Relaxed point defects in CuBSe2 (I-42d)

Each is one defect in a periodic cell, named by the atoms that it adds and removes. Nearby atoms may have rearranged, and its site needn't be the most stable one. Unless it was free, the lattice is the bulk crystal's, which may come from another functional.

Pb in place of one Se atom (B12Cu12PbSe23, charge -2), loosely relaxed in r2SCAN:
48
Lattice="-7.9308 2.6436 -4.8357 -2.6436 7.9308 4.8357 2.6436 7.9308 -4.8357" pbc="T T T"
Cu -5.248 7.98 -7.317
B -2.621 10.511 -7.198
Cu -5.411 13.308 -7.144
Se -6.601 6.459 -6.121
Se -3.926 9.41 -5.987
Se -6.614 11.599 -5.989
B -5.297 5.374 -4.918
Cu -7.923 7.927 -4.81
B -5.26 10.527 -4.847
Cu -7.888 13.243 -4.823
Cu -2.581 7.92 -4.748
Se 1.038 6.589 -3.661
Se -4.17 11.89 -3.664
Pb -6.505 3.968 -3.631
Se -4.196 6.629 -3.622
Se -1.021 9.249 -3.594
Se -6.356 9.259 -3.596
Se -6.314 14.562 -3.645
B -5.234 13.22 -2.465
Cu -2.69 5.251 -2.397
B -5.284 7.909 -2.427
B 0.009 7.894 -2.409
Cu -7.925 10.625 -2.399
Cu -2.639 10.555 -2.421
Se -1.32 1.564 -1.252
Se -6.607 12.244 -1.255
Se -3.943 3.634 -1.177
Se -1.343 6.837 -1.205
Se -6.621 6.87 -1.197
Se -9.252 9.023 -1.231
Se -3.981 9.02 -1.189
Se -1.323 12.132 -1.204
Se -3.942 14.302 -1.214
Cu -5.245 5.271 -0.056
Cu -0.105 15.737 -0.096
B -2.593 2.636 -0.006
B -2.652 7.943 -0.009
B -7.901 7.985 0.001
Cu -5.383 10.602 -0.025
B -2.684 13.196 -0.001
Se -1.572 3.983 1.235
Se -3.714 6.604 1.196
Se -6.831 9.226 1.249
Se -1.582 9.277 1.206
Se -3.763 11.875 1.185
B -2.64 5.273 2.382
Cu -5.264 7.902 2.41
B -2.661 10.604 2.407

Pb in place of one Se atom (B12Cu12PbSe23), loosely relaxed in r2SCAN:
48
Lattice="-7.9308 2.6436 -4.8357 -2.6436 7.9308 4.8357 2.6436 7.9308 -4.8357" pbc="T T T"
Cu -5.254 7.992 -7.311
B -2.628 10.498 -7.078
Cu -5.551 13.299 -7.013
Se -6.597 6.455 -6.119
Se -6.634 11.546 -5.961
Se -3.931 9.379 -5.938
B -5.273 5.365 -4.952
Cu -7.92 7.932 -4.825
B -5.261 10.498 -4.803
B 0.031 10.571 -4.799
Cu -7.913 13.222 -4.841
Cu -2.614 13.193 -4.818
B -5.288 15.855 -4.817
Cu -2.559 7.888 -4.727
Pb -6.496 3.934 -3.629
Se -4.202 6.596 -3.619
Se 1.022 6.577 -3.636
Se -6.369 9.229 -3.581
Se -1.031 9.254 -3.572
Se -4.207 11.878 -3.633
Se -6.354 14.54 -3.64
B -5.274 13.211 -2.451
Cu -2.675 5.247 -2.396
B -5.274 7.895 -2.443
B -0.023 7.879 -2.403
Cu -7.941 10.614 -2.414
Cu -2.651 10.555 -2.413
Se -1.349 1.605 -1.257
Se -6.599 6.813 -1.218
Se -1.356 6.827 -1.202
Se -9.243 9.026 -1.198
Se -3.992 9.007 -1.193
Se -1.328 12.136 -1.212
Se -6.603 12.195 -1.243
Se -3.959 14.303 -1.219
Se -3.942 3.654 -1.142
Cu -0.212 15.759 -0.156
B -2.662 7.938 -0.013
Cu -5.333 10.586 -0.011
B -2.678 13.198 -0.02
Se -1.574 4.011 1.232
Se -3.73 6.626 1.211
Se -6.879 9.259 1.209
Se -1.588 9.272 1.201
Se -3.751 11.888 1.183
B -2.668 5.303 2.409
Cu -5.3 7.941 2.415
B -2.639 10.62 2.391

Pb in place of one Se atom (B12Cu12PbSe23, charge +2), loosely relaxed in r2SCAN:
48
Lattice="-7.9308 2.6436 -4.8357 -2.6436 7.9308 4.8357 2.6436 7.9308 -4.8357" pbc="T T T"
Cu -5.236 8.035 -7.342
B -2.641 10.369 -7.003
Cu -5.579 13.381 -6.96
Se -6.606 6.515 -6.172
Se -6.551 11.533 -6.041
Se -3.945 9.324 -5.868
B -5.308 5.482 -5.026
Cu -7.915 7.984 -4.862
Cu -7.83 13.194 -4.91
B -5.253 10.502 -4.76
B 0.031 10.594 -4.785
Cu -2.606 13.191 -4.813
B -5.276 15.865 -4.793
Cu -2.548 7.811 -4.712
Pb -6.466 3.914 -3.655
Se -4.258 6.567 -3.611
Se 1.031 6.58 -3.647
Se -6.386 9.251 -3.572
Se -1.03 9.264 -3.593
Se -4.201 11.888 -3.623
Se -6.347 14.543 -3.632
Cu -2.666 5.243 -2.425
B -5.287 7.93 -2.433
B -0.02 7.898 -2.434
Cu -2.64 10.566 -2.421
Cu -7.934 10.653 -2.406
B -5.271 13.224 -2.439
Se -1.283 1.664 -1.235
Se -3.96 3.657 -1.166
Se -6.58 6.839 -1.183
Se -1.35 6.848 -1.241
Se -9.2 9.045 -1.198
Se -3.98 9.022 -1.206
Se -1.283 12.127 -1.234
Se -6.619 12.205 -1.213
Se -3.931 14.289 -1.228
Cu -0.292 15.715 -0.269
B -2.641 7.955 -0.035
Cu -5.334 10.573 -0.001
B -2.641 13.168 -0.047
Se -1.539 4.032 1.188
Se -3.695 6.631 1.193
Se -1.541 9.284 1.16
Se -3.738 11.894 1.16
Se -6.856 9.259 1.268
B -2.592 10.642 2.333
B -2.638 5.33 2.416
Cu -5.214 7.95 2.471

Pb in place of one Se atom (B12Cu12PbSe23, charge +4), loosely relaxed in r2SCAN:
48
Lattice="-7.9308 2.6436 -4.8357 -2.6436 7.9308 4.8357 2.6436 7.9308 -4.8357" pbc="T T T"
Cu -5.271 7.945 -7.322
B -2.521 10.245 -6.931
Cu -5.599 13.389 -6.928
Se -6.663 6.469 -6.099
Se -6.584 11.542 -6.027
Se -3.982 9.341 -5.922
B -5.19 5.555 -5.097
Cu -7.863 13.192 -4.899
Cu -2.608 13.187 -4.812
B -5.309 15.853 -4.791
Cu -2.545 7.846 -4.745
B -5.268 10.518 -4.748
B 0.04 10.588 -4.746
Pb -6.573 3.938 -3.612
Se -4.251 6.587 -3.616
Se 1.028 6.555 -3.608
Se -6.397 9.248 -3.586
Se -1.031 9.263 -3.596
Se -4.192 11.873 -3.623
Se -6.354 14.513 -3.63
Cu -2.696 5.231 -2.452
B -5.251 13.21 -2.456
B -5.299 7.944 -2.422
B -0.028 7.867 -2.402
Cu -7.945 10.626 -2.414
Cu -2.638 10.554 -2.416
B -0.031 13.27 -2.385
Se -1.3 1.647 -1.221
Se -3.976 3.656 -1.161
Se -6.591 6.837 -1.171
Se -1.386 6.842 -1.239
Se -3.995 9.032 -1.207
Se -9.221 9.056 -1.173
Se -1.303 12.121 -1.215
Se -6.626 12.189 -1.23
Se -3.944 14.28 -1.228
Cu -0.331 15.69 -0.263
Cu -0.039 5.353 -0.016
B -2.668 7.958 -0.026
Cu -5.343 10.578 0.003
B -2.654 13.16 -0.035
Se -1.56 4.042 1.22
Se -3.721 6.63 1.196
Se -6.862 9.253 1.242
Se -1.554 9.263 1.165
Se -3.744 11.877 1.171
B -2.611 10.596 2.326
Cu -5.228 7.945 2.478

Pb in place of one Se atom (B12Cu12PbSe23, charge -1, atomic moments summing to 0.6 μB), loosely relaxed in r2SCAN:
48
Lattice="-7.9308 2.6436 -4.8357 -2.6436 7.9308 4.8357 2.6436 7.9308 -4.8357" pbc="T T T"
Cu -5.246 7.979 -7.314
B -2.607 10.498 -7.158
Cu -5.469 13.28 -7.093
Se -6.588 6.451 -6.12
Se -3.914 9.392 -5.973
Se -6.619 11.574 -5.969
B -5.265 5.369 -4.94
Cu -7.905 7.932 -4.823
B -5.246 10.512 -4.835
Cu -7.897 13.235 -4.829
Cu -2.552 7.91 -4.744
Se -4.176 11.884 -3.656
Pb -6.495 3.949 -3.64
Se -4.184 6.618 -3.628
Se 1.032 6.579 -3.64
Se -6.345 9.243 -3.596
Se -1.014 9.257 -3.582
Se -6.326 14.548 -3.642
B -5.244 13.209 -2.461
Cu -2.67 5.249 -2.399
B -5.269 7.899 -2.437
B 0.001 7.889 -2.403
Cu -7.922 10.609 -2.414
Cu -2.64 10.556 -2.42
Se -1.33 1.589 -1.257
Se -6.593 12.212 -1.252
Se -3.938 3.647 -1.169
Se -6.603 6.838 -1.211
Se -1.34 6.829 -1.206
Se -9.239 9.022 -1.209
Se -3.977 9.011 -1.193
Se -1.315 12.135 -1.214
Se -3.94 14.297 -1.218
Cu -0.177 15.746 -0.132
B -2.597 2.646 0.013
Cu -5.236 5.272 -0.02
B -7.904 7.947 0.008
B -2.646 7.94 -0.013
Cu -5.343 10.592 -0.011
B -2.669 13.196 -0.014
Se -1.557 3.996 1.229
Se -3.707 6.614 1.203
Se -6.835 9.225 1.228
Se -1.574 9.271 1.203
Se -3.743 11.883 1.184
B -2.639 5.29 2.395
Cu -5.27 7.91 2.409
B -2.639 10.609 2.397

Pb in place of one Se atom (B12Cu12PbSe23, charge +1, atomic moments summing to 0.7 μB), loosely relaxed in r2SCAN:
48
Lattice="-7.9308 2.6436 -4.8357 -2.6436 7.9308 4.8357 2.6436 7.9308 -4.8357" pbc="T T T"
Cu -5.261 8.007 -7.32
B -2.65 10.429 -7.033
Cu -5.583 13.353 -6.966
Se -6.612 6.483 -6.142
Se -6.588 11.532 -6.005
Se -3.945 9.338 -5.898
B -5.31 5.421 -4.981
Cu -7.857 13.204 -4.882
B -5.26 10.49 -4.778
B 0.021 10.575 -4.795
Cu -2.61 13.188 -4.81
B -5.286 15.858 -4.796
Cu -2.56 7.835 -4.715
Pb -6.494 3.914 -3.637
Se -4.243 6.579 -3.607
Se 1.018 6.577 -3.639
Se -6.389 9.236 -3.575
Se -1.04 9.252 -3.583
Se -4.211 11.878 -3.627
Se -6.359 14.544 -3.626
Cu -2.676 5.249 -2.408
B -5.29 7.913 -2.432
B -0.027 7.887 -2.418
Cu -7.943 10.635 -2.412
Cu -2.648 10.559 -2.414
B -5.281 13.212 -2.441
Cu -2.619 15.86 -2.387
Se -1.322 1.622 -1.242
Se -3.958 3.654 -1.155
Se -6.591 6.826 -1.187
Se -1.358 6.839 -1.217
Se -9.219 9.027 -1.2
Se -3.996 9.015 -1.195
Se -1.306 12.129 -1.218
Se -6.622 12.201 -1.223
Se -3.951 14.286 -1.219
Cu -0.247 15.721 -0.215
Cu 0.007 5.312 -0.013
B -2.658 7.949 -0.021
Cu -5.343 10.581 0.003
B -2.664 13.178 -0.028
Se -1.562 4.015 1.203
Se -3.715 6.626 1.206
Se -6.872 9.257 1.249
Se -1.566 9.284 1.176
Se -3.75 11.887 1.178
B -2.655 5.312 2.413
B -2.624 10.626 2.367

Pb in place of one Se atom (B12Cu12PbSe23, charge +3, atomic moments summing to 0.8 μB), loosely relaxed in r2SCAN:
48
Lattice="-7.9308 2.6436 -4.8357 -2.6436 7.9308 4.8357 2.6436 7.9308 -4.8357" pbc="T T T"
Cu -5.243 7.995 -7.338
B -2.58 10.33 -6.993
Cu -5.588 13.398 -6.963
Se -6.619 6.498 -6.147
Se -6.547 11.543 -6.051
Se -3.95 9.34 -5.904
B -5.245 5.506 -5.06
Cu -7.827 13.197 -4.918
B -5.246 10.518 -4.764
B -5.273 15.869 -4.803
Cu -2.546 7.833 -4.736
Pb -6.503 3.932 -3.647
Se -4.243 6.583 -3.626
Se 1.047 6.574 -3.639
Se -6.382 9.256 -3.594
Se -1.026 9.27 -3.606
Se -4.184 11.889 -3.63
Se -6.339 14.54 -3.645
Cu -2.666 5.244 -2.455
B -5.251 13.231 -2.459
B -5.282 7.943 -2.442
B -0.006 7.892 -2.434
Cu -7.925 10.647 -2.42
Cu -2.633 10.564 -2.422
Se -1.351 6.854 -1.257
Se -1.272 1.666 -1.238
Se -3.958 3.667 -1.179
Se -6.574 6.845 -1.192
Se -3.972 9.025 -1.219
Se -9.194 9.056 -1.199
Se -1.274 12.128 -1.239
Se -6.608 12.205 -1.237
Se -3.923 14.297 -1.24
Cu -0.293 15.708 -0.276
B -2.63 13.173 -0.058
Cu -5.243 5.265 0.015
Cu -0.001 5.352 -0.04
B -2.636 7.963 -0.041
Cu -5.317 10.584 -0.029
B -2.601 2.663 0.051
Se -1.53 9.284 1.15
Se -3.725 11.892 1.147
Se -1.542 4.044 1.179
Se -3.697 6.64 1.183
Se -6.84 9.273 1.239
B -2.586 10.628 2.316
B -2.641 5.343 2.416
Cu -5.208 7.963 2.461
